Relaxed surfaces of Ge3Te4 (C2/m)

Miller indices refer to the conventional cell with roughly a = 16.6 Å, b = 4.0 Å, c = 7.0 Å, beta = 115.0°. A slab's termination, or an adsorbate's site, needn't be the most stable one. Unless it was free, the lattice is the bulk crystal's, which may come from another functional.

A (100) slab (6 Ge and 8 Te atoms), relaxed in r2SCAN:
14
Lattice="4.1026 0 0 0 7.2919 0 0 0 25.8979" pbc="T T F"
Te 0 4.853 7.125
Te 2.051 0.944 7.266
Ge 2.051 3.373 7.976
Ge 0 7.136 9.176
Ge 2.051 3.629 10.397
Te 2.051 6.047 11.125
Te 0 2.145 11.237
Te 2.051 1.071 14.661
Te 0 4.461 14.773
Ge 0 6.879 15.501
Ge 2.051 3.372 16.722
Ge 0 7.135 17.922
Te 0 2.273 18.632
Te 2.051 5.655 18.773
